Relaxed structures: amorphous Sc0.6Hf0.4O1.46N0.16 on 4H-SiC

The learned potential PET-MAD made the insulator by melting and quenching. DFT then relaxed each cell, the stacks only partly.

A cell of the glass alone (Hf16N6O59Sc24), relaxed in r2SCAN:
105
Lattice="11.0376 -0.1552 0.0363 -0.1552 11.0839 -0.0653 0.0363 -0.0653 11.1213" pbc="T T T"
O 10.778 10.488 0.016
Sc 10.079 3.905 0.237
O 7.125 6.011 0.245
O 10.399 6.135 0.246
O 2.329 0.611 0.454
O 8.944 2.293 0.61
O 3.643 3.701 0.756
O 7.949 -0.052 0.883
O 5.538 0.828 0.867
Hf 1.872 2.684 0.981
O 3.197 9.332 1.069
Sc 1.146 9.496 1.163
O 6.483 3.563 1.325
Sc 9.839 0.604 1.372
O 2.436 6.459 1.44
N 0.608 4.152 1.534
O 5.964 8.52 1.484
Hf 3.927 0.144 1.69
Hf 7.23 1.719 1.863
Hf 0.529 6.204 1.948
Sc 4.174 7.586 1.968
O 9.132 4.693 2.139
O 0.354 1.705 2.234
Sc 7.682 9.269 2.184
Hf 7.431 5.745 2.29
O 5.187 5.833 2.379
O 0.303 8.189 2.373
O 3.123 1.899 2.623
Sc 4.766 3.674 2.562
O 9.586 10.152 2.825
O 1.598 10.326 3.086
N 8.776 1.957 3.313
Hf 10.467 3.386 3.317
N 7.946 7.436 3.366
O 6.957 10.719 3.415
O 5.981 2.181 3.506
O 4.21 10.683 3.455
Hf 1.559 1.221 3.812
O 0.197 5.547 3.835
O 6.713 4.774 4.003
O 3.967 7.624 4.048
Sc -0.003 9.291 4.053
O 3.961 4.323 4.282
Sc 8.821 0.158 4.395
O 1.036 3.028 4.449
Hf 5.093 6.019 4.663
Sc 3.243 9.41 4.698
Sc 5.651 0.447 4.833
Hf 7.529 3.082 4.769
O 9.345 3.907 5.035
O 10.938 0.181 5.112
Hf 8.271 7.634 5.358
O 2.563 1.069 5.549
N 10.377 7.592 5.457
O 7.476 1.167 5.728
Sc 3.313 3.092 5.774
O 8.366 9.629 5.844
Hf 10.767 5.442 5.85
O 6.511 6.878 5.949
N 1.525 9.417 5.893
O 4.65 10.012 5.926
O 4.972 2.043 6.134
O 4.554 5.522 6.548
Hf 1.133 0.175 6.657
O 7.072 3.821 6.708
O 8.963 5.795 6.785
O 10.881 3.732 7.056
Hf 0.298 8.29 7.086
Sc 8.219 -0.046 7.404
O 2.654 3.91 7.399
N 1.079 6.47 7.359
Sc 6.303 2.106 7.616
Hf 8.979 3.844 7.712
Sc 6.323 5.712 7.669
O 8.546 1.903 7.937
Sc 3.111 5.884 7.86
Sc 4.525 9.786 7.873
O 6.306 0.075 8.02
O 1.377 1.542 8.103
O -0.082 10.225 8.194
O 3.765 7.888 8.314
Sc 1.089 3.521 8.531
O 7.054 7.186 8.906
O 10.016 7.585 8.894
O 2.874 10.44 8.912
O 7.642 4.618 9.112
O 8.261 10.439 9.233
O 10.188 4.56 9.382
O 4.892 5.044 9.368
Sc 0.513 6.526 9.625
Sc 1.428 0.422 9.732
O 6.182 2.162 9.655
O 2.049 5.242 9.666
Sc 8.625 6.271 9.907
Hf 9.671 9.308 9.893
O 5.372 9.568 9.931
Sc 3.226 8.72 10.081
Sc 6.662 0.219 10.184
O 0.835 2.479 10.418
Sc 6.251 3.994 10.446
O 1.268 8.324 10.439
Hf 6.283 7.892 10.658
Sc 3.494 5.397 10.974
O 4.409 7.191 10.97
O 8.379 8.299 11.067

A cell of the glass alone (Hf16N6O59Sc24), relaxed in r2SCAN:
105
Lattice="11.1031 -0.1686 0.0213 -0.1686 11.1468 -0.1117 0.0213 -0.1117 10.8862" pbc="T T T"
O 2.71 2.296 0.017
O 3.342 10.597 0.267
O 0.314 7.58 0.46
O 4.653 8.323 0.739
O 6 1.084 0.756
O 10.578 4.169 0.931
O 7.5 8.631 1.069
Sc 2.209 0.854 1.19
Sc 9.312 7.498 1.181
Hf 2.677 8.734 1.152
Sc 5.353 10.363 1.213
Hf 0.878 5.79 1.407
Sc 10.563 10.359 1.407
O 0.289 1.597 1.459
Sc 9.381 1.849 1.545
Hf 5.86 2.989 1.514
Sc 6.138 6.969 1.458
O 7.813 3.255 1.612
O 7.929 6.109 1.74
O 5.133 4.914 1.816
O 1.325 10.008 2.116
Hf 9.085 4.694 2.461
O 2.162 7.157 2.464
O 9.188 0.187 2.586
O 1.88 4.416 2.592
O 10.463 6.218 2.677
N 9.882 8.833 2.657
O 3.806 9.586 2.781
Sc 3.673 5.601 2.987
O 2.583 1.442 3.174
O 6.286 10.463 3.193
O 5.333 2.215 3.307
O 5.133 7.112 3.251
O 9.927 2.908 3.377
Hf 8.345 9.754 3.541
Sc 0.881 3.02 3.64
Sc 0.352 8.169 3.555
Sc 2.375 10.69 3.889
O 8.279 4.893 4.247
O 7.144 8.325 4.436
Hf 5.096 8.924 4.404
Sc 6.323 0.965 4.582
Sc 3.728 2.618 4.599
O 3.773 4.604 4.655
Sc 6.784 6.175 4.815
O 0.868 9.788 4.796
O 0.17 4.443 5.004
O 3.732 10.245 5.246
Sc 9.329 3.519 5.277
O -0.052 7.514 5.442
O 7.825 1.91 5.5
O 1.805 2.248 5.467
N 8.991 10.045 5.516
O 5.058 7.364 5.789
O 4.99 1.733 5.885
O 6.11 4.657 5.957
O 6.169 10.285 5.988
O 7.881 6.846 6.275
Sc 4.35 5.582 6.43
Hf 0.305 5.845 6.374
Hf 10.844 9.327 6.504
Hf 7.559 8.802 6.564
O 2.284 5.766 6.709
O 10.143 2.355 6.755
Hf 8.967 0.619 6.859
Sc 4.568 -0.03 7.115
O 9.633 4.87 7.107
Sc 6.312 2.955 7.157
Hf 1.121 1.909 7.339
N 10.851 0.044 7.548
O 9.487 8.26 7.729
O 4.611 3.898 7.962
N 2.724 0.728 8.056
Sc 8.345 6.239 8.087
O 0.975 9.074 8.108
O 7.954 1.877 8.186
O 4.115 9.568 8.296
O 6.773 8.019 8.358
O 8.095 10.474 8.38
O 5.461 1.285 8.472
Sc 9.286 3.319 8.475
N 1.868 3.457 8.55
O 0.433 6.219 8.506
N 7.418 4.447 8.628
O 4.216 6.297 8.619
Hf 2.269 5.435 8.753
Sc 3.753 2.33 9.13
Hf 2.307 10.188 9.127
O 10.699 2.146 9.42
Sc 10.906 7.766 9.419
Hf 5.687 4.873 9.466
Hf 4.791 8.102 9.517
Sc 10.316 0.108 9.584
Sc 6.955 0.69 9.742
Hf 7.892 8.87 9.879
O 8.974 7.027 9.963
O 2.693 8.163 10.032
O 6.115 9.868 10.173
O 6.104 6.602 10.366
O 0.839 10.884 10.419
O 5.253 3.263 10.496
O 9.78 9.393 10.549
Sc 1.021 3.15 10.556
O 1.981 5.076 10.728
O 8.775 0.774 10.774

A cell of the glass alone (Hf16N6O59Sc24), relaxed in r2SCAN:
105
Lattice="11.2517 -0.2504 -0.218 -0.2504 10.7245 0.3631 -0.218 0.3631 10.7049" pbc="T T T"
O 8.106 3.866 0.032
O 1.543 0.117 0.116
O 5.661 9.029 0.201
Sc 2.344 1.918 0.261
O 2.73 4.177 0.341
O 5.519 6.235 0.298
O 8.558 6.912 0.673
O 10.44 4.394 0.988
Hf 4.512 4.622 1.217
Sc 6.952 1.898 1.267
O 8.752 0.831 1.439
O 3.63 1.001 1.434
Hf 10.063 2.371 1.39
O 1.101 6.744 1.357
Sc 4.129 9.845 1.435
Sc 6.753 7.694 1.482
O 0.858 2.648 1.719
Sc 1.253 4.773 1.678
Sc 8.533 5.069 1.754
Sc 10.629 7.37 1.802
O 10.715 9.424 2.146
O 5.891 0.397 2.254
N 5.621 3.224 2.319
O 8.465 3.237 2.729
O 5.207 8.393 2.72
O 3.643 5.898 2.776
O 6.961 5.92 2.808
O 2.678 9.122 2.847
O 2.986 3.247 2.939
O 7.865 8.717 2.982
Hf 4.412 1.735 3.084
O 9.62 6.111 3.141
Sc 9.178 10.294 3.242
O 10.58 1.533 3.303
O 0.949 4.702 3.706
Hf 1.28 2.397 3.784
O 0.491 7.584 3.866
Hf 3.691 7.726 3.87
O 2.335 0.714 3.99
Sc 6.538 4.187 3.955
Hf 0.962 9.525 4.004
Sc 6.224 9.842 4.051
O 8.079 0.361 4.281
Sc 2.988 4.733 4.429
Sc 8.027 6.992 4.36
O 5.171 0.752 4.703
Sc 9.172 2.296 4.679
Hf 10.975 5.674 4.799
O 4.789 3.913 4.971
O 10.461 9.754 4.962
O 4.765 8.942 5.224
O 10.033 3.97 5.297
O 7.455 3.082 5.425
O 2.007 3.131 5.491
O 6.768 5.719 5.541
O 7.329 8.489 5.545
N 3.633 6.439 5.604
O 9.371 6.426 5.747
N 1.989 8.975 5.672
Sc 3.392 10.471 6.114
Sc 6.391 1.545 6.243
O 9.679 1.125 6.345
Sc 8.533 10.053 6.315
Hf 5.005 5.12 6.627
Sc 8.407 4.835 6.669
O 1.04 6.077 6.722
O 2.1 0.478 6.928
Hf 5.868 8.353 6.946
O 4.556 1.838 6.982
Hf 2.457 7.548 6.988
Sc 0.088 9.959 7.186
O 6.609 10.283 7.213
Hf 2.595 2.411 7.322
O 9.542 8.862 7.576
O 3.461 4.272 7.724
O 4.014 9.017 7.741
O 6.301 4.177 7.898
O 9.414 3.671 7.994
O 5.29 6.647 8.012
Sc 10.405 1.916 8.091
O 6.896 1.649 8.168
O 0.949 3.183 8.292
O 1.147 8.744 8.365
Sc 1.644 5.049 8.515
O 0.107 0.363 8.594
N 8.401 6.12 8.668
O 6.667 8.453 8.908
Hf 5.193 2.54 8.974
O 2.714 6.783 9.05
N 3.23 1.724 9.269
Hf 8.773 8.177 9.324
Sc 1.883 10.657 9.447
Sc 6.514 5.472 9.46
Hf 6.645 10.541 9.496
Hf 9.554 4.787 9.576
O 0.196 5.925 9.631
Sc 4.44 7.988 9.654
N 8.451 10.145 10.013
O 10.23 2.082 10.194
Hf 1.159 7.703 10.163
O 5.168 4.06 10.31
O 5.964 1.315 10.393
O 10.614 8.419 10.371
O 2.815 9.037 10.565
Sc 10.347 10.608 10.746

A cell of the glass alone (Hf16N6O59Sc24), relaxed in r2SCAN:
105
Lattice="10.8474 -0.3494 -0.2093 -0.3494 11.0656 0.0437 -0.2093 0.0437 11.5112" pbc="T T T"
O 6.234 2.924 0.007
Hf 5.436 9.92 -0.028
O 0.069 7.726 0.116
Sc 0.005 3.121 0.177
O 9.797 4.477 0.331
O 1.657 4.457 0.42
O 7.515 -0.121 0.458
N 2.563 7.035 0.599
O 4.579 0.215 0.783
O 8.993 2.013 0.757
Sc 0.448 6.083 1.084
O 4.295 4.826 1.318
Sc 0.333 9.448 1.487
O 3.872 2.372 1.608
O 5.277 8.901 1.649
O 0.208 0.382 1.729
Hf 9.025 0.061 1.755
O 7.533 4.378 1.768
O 9.202 9.141 1.785
Hf 5.712 3.575 2.037
O 0.622 2.917 2.188
Sc 2.502 3.741 2.18
Hf 3.471 7.936 2.19
Sc 9.249 3.49 2.362
Hf 4.196 0.506 2.713
N 2.468 9.808 2.687
O 10.555 5.051 2.761
O 6.083 1.7 2.859
O 9.412 1.45 3.329
O 4.966 7.029 3.28
O 0.055 8.037 3.445
Hf 0.761 1.258 3.521
Sc 6.175 8.636 3.522
O 7.741 10.286 3.537
O 2.769 1.624 3.837
Hf 9.302 8.784 3.842
O 5.468 4.439 3.863
N 2.51 7.239 3.913
O 7.8 7.508 3.987
N 2.358 4.619 4.111
O 5.035 10.565 4.193
Sc 7.361 1.059 4.255
O 8.062 3.27 4.429
Hf 0.815 6.117 4.442
Hf 1.636 9.12 4.46
Hf 3.986 5.842 4.632
N 0.032 10.55 4.64
O 0.607 2.185 5.338
Sc 9.75 2.898 5.467
Sc 2.497 3.118 5.465
O 5.801 8.324 5.499
Hf 6.316 3.732 5.575
O 6.339 1.751 5.806
O 0.083 4.927 5.893
O 4.311 3.902 5.995
Sc 7.489 7.408 6.033
O 9.195 8.673 5.987
O 2.858 9.416 5.976
O 0.84 7.632 6.165
Hf 4.816 9.953 6.181
Sc 10.567 -0.15 6.281
O 7.085 5.448 6.387
O 9.138 1.172 6.483
O 3.658 6.301 6.587
O 6.501 10.535 7.16
O 4.404 0.492 7.327
O 9.26 3.608 7.345
O 2.154 3.844 7.443
Sc 2.637 7.814 7.372
Sc 10.43 7.905 7.503
Sc 6.17 1.294 7.801
O 6.189 3.529 7.818
Sc 0.223 5.279 7.896
O 9.447 6.182 7.868
O 7.164 7.849 7.95
O 0.572 1.353 7.975
Sc 4.095 4.616 8.026
O 4.352 8.825 7.964
Hf 7.81 4.868 8.236
O 9.723 9.741 8.325
Hf 9.564 1.943 8.496
O 1.562 9.481 8.627
Sc 7.636 9.721 8.566
O 1.206 6.944 8.834
O 7.997 0.794 9.026
Sc 3.393 10.497 8.956
Hf 1.848 2.735 9.057
Sc 5.596 7.552 9.146
O 0.223 3.869 9.428
O 4.073 6.212 9.366
O 8.284 3.29 9.73
Sc 0.396 10.993 9.67
O 2.613 0.955 9.799
O 6.965 5.738 9.829
O 5.449 0.674 9.915
N 3.487 3.58 9.86
O 6.445 9.076 10.105
O -0.221 1.579 10.395
Hf 1.624 8.195 10.549
O 3.61 9.125 10.521
Sc 7.329 1.57 10.815
Sc 4.186 1.938 11.039
Sc 3.241 5.319 11.106
O 0.943 9.966 11.247
Sc 7.623 4.503 11.274

A cell of the glass alone (Hf16N6O59Sc24), relaxed in r2SCAN:
105
Lattice="10.9027 -0.1714 -0.1599 -0.1714 11.4559 0.051 -0.1599 0.051 10.8562" pbc="T T T"
O 7.019 3.002 0.129
Sc 0.138 9.26 0.148
Sc -0.023 1.531 0.181
Sc 3.611 5.041 0.324
O 4.17 0.26 0.524
Sc 6.098 1.253 0.464
O 0.063 5.673 0.514
O 6.947 8.246 0.552
N 2.109 9.757 0.597
O 7.586 -0.102 0.812
O 8.139 5.674 0.787
O 9.846 2.887 0.885
O 2.695 6.709 1.108
O 9.414 9.583 1.132
O 5.378 5.655 1.219
Sc 3.287 2.307 1.314
O 4.441 8.648 1.668
N 2.594 4.164 1.825
O 10.615 0.724 1.948
O 5.183 2.232 2.142
Hf 3.4 10.358 2.143
Hf 1.241 5.664 2.265
Hf 8.67 10.927 2.436
O 10.607 7.132 2.55
Sc 6.559 8.387 2.53
Sc 9.006 5.848 2.619
O 2.84 0.942 2.749
Sc 6.11 3.979 2.667
Sc 4.134 6.69 2.791
Hf 9.903 2.668 2.886
O 10.648 4.515 3.073
O 8.135 3.814 3.266
O 1.807 9.885 3.299
O 7.464 6.82 3.398
Sc 1.141 0.327 3.569
N 7.365 9.918 3.619
O 4.717 10.931 3.61
O 2.373 6.694 3.761
O 8.724 1.152 3.857
O 5.125 5.237 3.919
Sc 0.313 8.744 3.887
O 10.197 10.389 3.985
O 5.14 8.104 4.105
Sc 4.436 1.391 4.181
O 0.469 2.163 4.329
O 5.895 2.799 4.49
Hf 5.818 9.959 5.018
Sc 6.336 6.717 5.232
O 3.39 2.85 5.282
Hf 9.322 -0.083 5.443
O 2.26 0.297 5.398
Sc 7.674 3.089 5.369
Sc 2.845 7.371 5.663
O 0.942 8.336 5.676
Sc 1.638 2.172 5.917
Hf 4.878 4.117 5.92
O 6.86 4.893 6.009
N 5.088 0.098 6.203
O 8.172 7.142 6.247
O 9.268 3.998 6.303
N 4.352 6.134 6.332
O 7.481 10.587 6.297
O 6.126 8.508 6.51
O 10.768 0.813 6.605
O 8.37 1.498 6.589
O 3.621 9.015 6.686
O 9.818 9.653 6.731
Hf 3.041 10.94 6.961
O 6.225 2.711 7.119
Sc 8.392 5.499 7.397
Hf 8.043 8.76 7.41
Hf 6.57 0.669 7.458
O 1.817 6.798 7.486
Hf 10.009 2.634 7.563
O 1.063 3.199 7.588
Hf 0.491 8.352 7.609
O 4.087 3.906 7.9
O 9.965 6.828 8.046
Sc 3.457 5.843 8.126
O 1.289 10.193 8.148
O 2.884 1.013 8.231
Hf 5.075 8.66 8.284
Sc 10.374 11.007 8.323
O 6.571 10.168 8.661
O 9.766 4.251 8.908
O 7.06 7.695 8.873
Sc 2.603 2.929 8.982
O 9.702 1.35 9.108
Sc 5.78 3.286 9.084
O 7.076 4.978 9.135
O 9.276 9.454 9.206
O 3.736 9.879 9.216
O 5.946 1.259 9.275
O 2.103 4.92 9.547
Hf 0.34 5.903 9.524
N 4.469 7.038 9.542
O 0.954 7.892 9.775
Hf 2.377 11.269 10.068
O 0.243 11.217 10.318
O 4.119 3.231 10.437
Hf 6.421 6.534 10.468
Sc 7.68 9.772 10.458
O 1.783 1.86 10.609
Sc 8.504 4.12 10.617
Sc 3.05 8.246 10.748

A cell of the glass alone (Hf16N6O59Sc24), relaxed in r2SCAN:
105
Lattice="10.9889 -0.1465 -0.1236 -0.1465 10.7852 -0.0014 -0.1236 -0.0014 11.0141" pbc="T T T"
O 1.297 3.291 0.034
Sc 8.181 2.727 0.125
Sc 5.91 0.038 0.207
O 7.627 7.083 0.181
Sc 5.602 7.522 0.241
O 9.969 5.447 0.288
Sc 2.669 9.706 0.399
O 8.083 0.058 0.566
O 2.186 0.738 0.912
O 4.796 1.672 0.875
O 9.889 8.104 0.922
N 4.561 9.113 1.039
O 1.596 6.05 1.182
Hf 0.3 1.486 1.266
N 9.763 2.696 1.596
O 4.338 6.226 1.585
Hf 8.757 6.362 1.715
O 1.527 8.493 1.701
Hf 0.437 4.417 1.803
O 10.42 -0.115 2.031
O 7.303 2.432 2.234
Hf 8.422 0.576 2.554
O 1.258 2.744 2.632
O 7.406 5.124 2.575
N 6.362 0.005 2.692
Hf 5.385 1.879 2.758
Sc 10.636 8.866 2.829
O 10.069 5.096 2.887
O 4.561 3.841 3.048
Hf 2.401 7.006 2.959
O 6.41 7.643 2.984
Hf 5.068 9.17 2.983
Hf 5.54 5.622 3.303
O 3.495 1.405 3.443
Sc 8.693 3.51 3.364
O 1.848 5.07 3.442
O 9.194 7.42 3.382
O 8.817 9.824 3.776
Hf 2.731 3.281 3.966
O 3.177 9.136 3.951
O 0.801 7.494 4.135
O 4.101 6.853 4.227
O 8.75 1.515 4.462
Sc 2.387 0.272 4.628
Sc 7.688 8.448 4.579
O 0.445 10.121 4.627
Sc 10.056 6.113 4.718
O 5.723 1.819 4.878
O 6.285 4.852 5.117
O 5.725 9.407 5.106
O 9.331 4.287 5.189
O 1.797 2.071 5.434
Sc 9.925 0.067 5.594
Sc 6.891 0.432 5.73
O 3.654 3.833 5.685
O 8.458 7.028 5.792
Hf 4.081 8.391 5.85
Sc 1.127 8.589 5.914
Hf 5.486 3.271 6.217
O 2.806 10.095 6.309
N 8.206 9.67 6.374
O -0.116 7.076 6.599
O 5.526 7.173 6.69
Sc 7.102 5.865 6.752
O 2.522 7.249 6.78
Sc 9.249 3.311 6.919
O 7.354 2.324 6.98
Sc 2.435 2.943 7.205
O -0.069 9.641 7.166
O 9.941 1.297 7.339
Hf 9.307 8.149 7.438
O 6.202 0.077 7.628
O 4.389 2.241 7.716
O 0.224 4.117 7.795
O 5.635 4.71 7.801
O 8.471 4.901 7.82
O 2.69 4.849 7.899
O 4.336 8.916 7.902
Sc 4.069 0.13 8.003
Hf 1.008 5.987 7.97
Sc 4.153 6.206 7.953
Sc 6.301 8.879 8.03
O 7.66 7.316 8.377
Sc 8.086 1.053 8.479
N 1.801 1.511 8.775
O 10.258 6.898 9.031
O 9.119 9.696 9.003
Hf 0.25 10.626 8.969
O 9.05 2.741 9.332
Sc 0.077 2.774 9.375
Sc 5.694 3.43 9.408
Sc 8.46 5.737 9.62
O 1.734 6.361 9.76
O 6.67 1.687 9.922
O 4.491 6.505 9.879
O 3.948 0.166 9.989
N 1.118 9.172 10.015
O 6.351 9.163 10.062
O 10.591 0.882 10.28
O 3.925 3.704 10.34
O 7.117 4.362 10.463
Hf 2.98 1.913 10.585
Sc 8.316 9.099 10.73
Hf 0.401 7.477 10.922
Sc 3.15 5.444 10.974
